Relaxed structures: P213 PdGa(100) on Pm-3m ErMg(110)

5 cells of PdGa(100) on 6 of ErMg(110), with [02-1] along [1-10]; the film is strained by +2.9% and −3.0% in the plane and +0.4% along its normal. The learned potential PET-MAD placed the film on the substrate, for up to three pairs of terminations. DFT then relaxed up to 6 Å on each side of the interface, with the rest of the substrate held and the rest of the film rigid, and the same atoms of each slab alone.

The interface (30 Er, 50 Ga, 30 Mg and 50 Pd atoms), relaxed in r2SCAN+rVV10:
160
Lattice="0 10.6024 0 -11.2456 0 0 0 0 38.4" pbc="T T F"
Mg -9.373 2.641 7.404
Mg -5.624 2.641 7.404
Mg -1.876 2.641 7.404
Mg -9.373 7.942 7.404
Mg -5.624 7.942 7.404
Mg -1.876 7.942 7.404
Er -7.498 5.29 7.558
Er -3.749 5.29 7.558
Er -0.001 5.29 7.558
Er -7.498 10.592 7.558
Er -3.749 10.592 7.558
Er -0.001 10.592 7.558
Er -7.502 2.649 10.093
Er -3.754 2.649 10.093
Er -0.005 2.649 10.093
Er -7.502 7.95 10.093
Er -3.754 7.95 10.093
Er -0.005 7.95 10.093
Mg -9.371 0 10.177
Mg -5.622 0 10.177
Mg -1.874 0 10.177
Mg -9.371 5.301 10.177
Mg -5.622 5.301 10.177
Mg -1.874 5.301 10.177
Er -7.497 0 12.827
Er -3.748 0 12.827
Er 0 0 12.827
Mg -9.371 2.651 12.827
Mg -5.623 2.651 12.827
Mg -1.874 2.651 12.827
Er -7.497 5.301 12.827
Er -3.748 5.301 12.827
Er 0 5.301 12.827
Mg -9.371 7.952 12.827
Mg -5.623 7.952 12.827
Mg -1.874 7.952 12.827
Mg -1.792 0.023 15.382
Er -3.697 7.942 15.438
Er -7.532 7.966 15.4
Er -0.045 7.96 15.398
Mg -9.31 0.025 15.539
Er -0.038 2.642 15.516
Er -7.432 2.656 15.527
Er -3.736 2.661 15.549
Mg -1.851 5.286 15.514
Mg -5.671 10.561 15.484
Mg -9.386 5.305 15.601
Mg -5.677 5.335 15.604
Mg -9.539 7.896 17.883
Mg -5.696 8.016 17.909
Er -3.573 10.403 17.871
Mg -9.276 2.667 18.017
Er -11.067 0.043 18.179
Er -3.769 5.553 18.198
Er -0.084 5.045 18.324
Mg -1.582 7.99 18.337
Er -7.391 0.027 18.385
Mg -5.471 2.661 18.426
Er -7.675 5.475 18.409
Mg -2.066 2.547 18.456
Pd -1.647 0.126 20.134
Ga -10.972 2.178 20.194
Pd -7.856 2.392 20.151
Pd -10.261 6.677 20.237
Ga -8.458 8.514 20.291
Pd -5.904 8.741 20.342
Ga -1.778 6.323 20.421
Ga -6.09 4.327 20.5
Pd -3.46 4.293 20.459
Ga -4.289 10.598 20.514
Pd -9.739 0.087 20.999
Ga -9.334 4.429 20.958
Ga -0.341 8.773 21.08
Ga -4.828 6.62 21.152
Pd -2.997 8.46 21.218
Ga -7.13 0.261 21.35
Ga -2.593 2.16 21.258
Pd -0.684 4.237 21.269
Pd -7.467 6.364 21.282
Pd -5.224 2.132 21.365
Pd -0.525 1.648 22.645
Pd -9.551 8.125 22.645
Ga -9.072 1.932 22.655
Pd -7.352 3.836 22.678
Pd -2.812 5.928 22.723
Ga -0.011 6.189 22.712
Ga -6.861 8.289 22.809
Pd -5.085 10.151 22.838
Ga -2.332 10.345 22.798
Ga -4.607 4.054 22.873
Ga -10.603 10.179 23.612
Ga -6.15 1.681 23.709
Pd -3.463 1.848 23.712
Ga -1.582 3.778 23.664
Pd -10.201 3.964 23.663
Ga -8.399 5.914 23.656
Pd -5.75 6.108 23.721
Ga -3.867 8.006 23.668
Pd -1.202 8.214 23.671
Pd -8.027 10.354 23.726
Pd -1.378 0.179 25.12
Pd -8.171 2.303 25.117
Pd -10.404 6.539 25.116
Ga -10.869 2.056 25.181
Ga -6.408 4.175 25.203
Pd -3.617 4.425 25.151
Ga -1.867 6.307 25.197
Ga -8.65 8.408 25.195
Pd -5.899 8.653 25.16
Ga -4.122 10.537 25.234
Ga -7.112 0.19 26.101
Ga -2.614 2.311 26.101
Ga -9.361 4.431 26.101
Ga -4.863 6.552 26.101
Ga -0.365 8.672 26.101
Pd -9.737 0.006 26.152
Pd -5.239 2.127 26.152
Pd -0.741 4.247 26.152
Pd -7.488 6.368 26.152
Pd -2.99 8.488 26.152
Pd -0.542 1.693 27.556
Ga -9.069 1.95 27.627
Pd -7.29 3.813 27.556
Ga -4.57 4.071 27.627
Pd -2.792 5.934 27.556
Ga -0.072 6.191 27.627
Pd -9.539 8.054 27.556
Ga -6.819 8.312 27.627
Pd -5.041 10.175 27.556
Ga -2.321 10.432 27.627
Ga -6.096 1.68 28.53
Pd -3.445 1.891 28.509
Ga -1.598 3.8 28.53
Pd -10.192 4.011 28.509
Ga -8.345 5.921 28.53
Pd -5.694 6.132 28.509
Ga -3.847 8.041 28.53
Pd -1.196 8.252 28.509
Ga -10.595 10.162 28.53
Pd -7.943 10.373 28.509
Pd -1.388 0.217 29.994
Pd -8.135 2.338 29.994
Pd -3.637 4.458 29.994
Pd -10.384 6.579 29.994
Pd -5.886 8.699 29.994
Ga -10.806 2.041 30.163
Ga -6.308 4.161 30.163
Ga -1.81 6.282 30.163
Ga -8.557 8.402 30.163
Ga -4.059 10.523 30.163
Ga -6.978 0.261 30.931
Pd -5.152 2.068 30.862
Ga -2.48 2.382 30.931
Pd -0.653 4.188 30.862
Ga -9.227 4.502 30.931
Pd -7.401 6.309 30.862
Ga -4.729 6.623 30.931
Pd -2.902 8.429 30.862
Ga -0.231 8.743 30.931
Pd -9.65 10.55 30.862

The strained slab of P213 PdGa(100) alone (50 Ga and 50 Pd atoms), relaxed in r2SCAN+rVV10:
100
Lattice="0 10.6024 0 -11.2456 0 0 0 0 24" pbc="T T F"
Ga -3.947 0.062 6.777
Pd -1.374 0.364 6.781
Ga -10.694 2.182 6.777
Pd -8.122 2.485 6.781
Ga -6.196 4.302 6.777
Pd -3.624 4.605 6.781
Ga -1.698 6.423 6.777
Pd -10.371 6.726 6.781
Ga -8.445 8.544 6.777
Pd -5.872 8.846 6.781
Ga -7.133 0.324 7.501
Ga -2.635 2.445 7.501
Ga -9.382 4.565 7.5
Ga -4.884 6.686 7.5
Ga -0.386 8.806 7.501
Pd -9.738 0.003 7.593
Pd -5.24 2.123 7.593
Pd -0.741 4.244 7.593
Pd -7.489 6.364 7.593
Pd -2.991 8.485 7.593
Pd -0.55 1.747 9.095
Ga -9.053 1.938 9.137
Pd -7.297 3.867 9.095
Ga -4.555 4.058 9.137
Pd -2.799 5.988 9.095
Ga -0.056 6.179 9.137
Pd -9.546 8.108 9.095
Ga -6.804 8.299 9.137
Pd -5.048 10.229 9.095
Ga -2.306 10.42 9.137
Ga -6.102 1.711 10.016
Pd -3.453 1.884 10.044
Ga -1.604 3.831 10.016
Pd -10.201 4.005 10.044
Ga -8.351 5.952 10.016
Pd -5.703 6.125 10.044
Ga -3.853 8.072 10.016
Pd -1.204 8.246 10.044
Ga -10.6 10.193 10.016
Pd -7.952 10.366 10.044
Pd -1.38 0.185 11.491
Ga -10.867 2.072 11.546
Pd -8.128 2.306 11.491
Ga -6.369 4.193 11.546
Pd -3.63 4.426 11.491
Ga -1.871 6.313 11.546
Pd -10.377 6.547 11.491
Ga -8.618 8.434 11.546
Pd -5.879 8.667 11.491
Ga -4.12 10.554 11.546
Ga -7.093 0.201 12.448
Ga -2.595 2.321 12.448
Ga -9.342 4.441 12.448
Ga -4.844 6.562 12.448
Ga -0.346 8.682 12.448
Pd -9.718 0.017 12.499
Pd -5.22 2.137 12.499
Pd -0.722 4.258 12.499
Pd -7.469 6.378 12.499
Pd -2.971 8.499 12.499
Pd -0.523 1.703 13.903
Pd -7.271 3.824 13.903
Pd -2.773 5.944 13.903
Pd -9.52 8.065 13.903
Pd -5.022 10.185 13.903
Ga -9.05 1.96 13.974
Ga -4.551 4.081 13.974
Ga -0.053 6.202 13.974
Ga -6.801 8.322 13.974
Ga -2.302 10.442 13.974
Ga -6.077 1.69 14.877
Pd -3.426 1.901 14.856
Ga -1.579 3.811 14.877
Pd -10.173 4.021 14.856
Ga -8.327 5.931 14.877
Pd -5.675 6.142 14.856
Ga -3.828 8.052 14.877
Pd -1.177 8.262 14.856
Ga -10.576 10.172 14.877
Pd -7.924 10.383 14.856
Pd -1.369 0.228 16.341
Pd -8.116 2.348 16.341
Pd -3.618 4.469 16.341
Pd -10.365 6.589 16.341
Pd -5.867 8.71 16.341
Ga -10.787 2.051 16.511
Ga -6.289 4.171 16.511
Ga -1.791 6.292 16.511
Ga -8.538 8.412 16.511
Ga -4.04 10.533 16.511
Pd -5.133 2.078 17.209
Pd -0.634 4.199 17.209
Pd -7.382 6.319 17.209
Pd -2.884 8.439 17.209
Pd -9.631 10.56 17.209
Ga -6.959 0.272 17.278
Ga -2.461 2.392 17.278
Ga -9.208 4.513 17.278
Ga -4.71 6.633 17.278
Ga -0.212 8.754 17.278
